Crystal record: MgSbS2I (C2/m)

MgSbS2I was modelled from MgSbSe2I (C2/m; itself a constructed crystal) by replacing Se by S.

Method
HSE06: hybrid DFT (VASP), gave the structure
r2SCAN: meta-GGA DFT (VASP), relaxed for itself
PET-OMAD-S: machine-learned potential, relaxed for itself
r2SCAN+D3(BJ): meta-GGA DFT (VASP), at the HSE06 geometry

Computing times, on virtual CPUs of a shared Intel Xeon server
Method | k-points | One run
HSE06 (VASP) | 4×4×2 | not given
r2SCAN (VASP) | 7×7×3 | not given
r2SCAN+D3(BJ) (VASP) | 7×7×3 | not given
TASK (GPAW) | 7×7×3 | 5.4 min on 6 CPUs
DD-r2SCANH (VASP) | 4×4×2 | not given
PET-OMAD-S | n/a | under 1 s on 1 CPU
One run is the wall time to compute the 10-atom cell from scratch, at fixed geometry with those k-points, plus any analysis of its bands, orbitals and charges, which differs between methods. One run of DD-r2SCANH (VASP) leaves out the run for its permittivity. Semilocal runs correct the energies, forces and stresses of HSE06 (VASP) for a coarse k-mesh, and a single run's time leaves them out.

Spin-orbit coupling is left out of the properties listed below, though the crystal holds I and Sb. The formation energy's elemental references include the I2 molecule and the S8 molecule. The HSE06 k-mesh is coarse, which can put its gap about 0.05 eV off.

Structure
The crystal is monoclinic, C2/m (No. 12), with a = 13.146 Å, b = 3.925 Å, c = 9.915 Å, β = 92.8°. Its sites are Mg 2a (0, 0, 0), 2c (0, 0, 1/2); S 4i (0.0746, 0, 0.763), 4i (0.6372, 0, 0.048); Sb 4i (0.3017, 0, 0.180); I 4i (0.3639, 0, 0.577). Sb has 3 S at 2.44 to 2.59 Å.

Properties
Property | Method and value
Band gap (eV) | HSE06 gives 1.99, r2SCAN gives 1.53, r2SCAN+D3(BJ) gives 1.54
Formation energy (eV/atom) | HSE06 gives −0.814, r2SCAN gives −0.910, PET-OMAD-S gives −0.822
Volume per atom (Å³) | HSE06 gives 25.55, r2SCAN gives 25.73, PET-OMAD-S gives 24.32
Bulk modulus (GPa) | PET-OMAD-S gives 38
Harmonic-mean hole mass (m_e) | r2SCAN gives 0.71

Stability
At 0 K, PET-OMAD-S finds no imaginary vibration in a supercell of 40 atoms.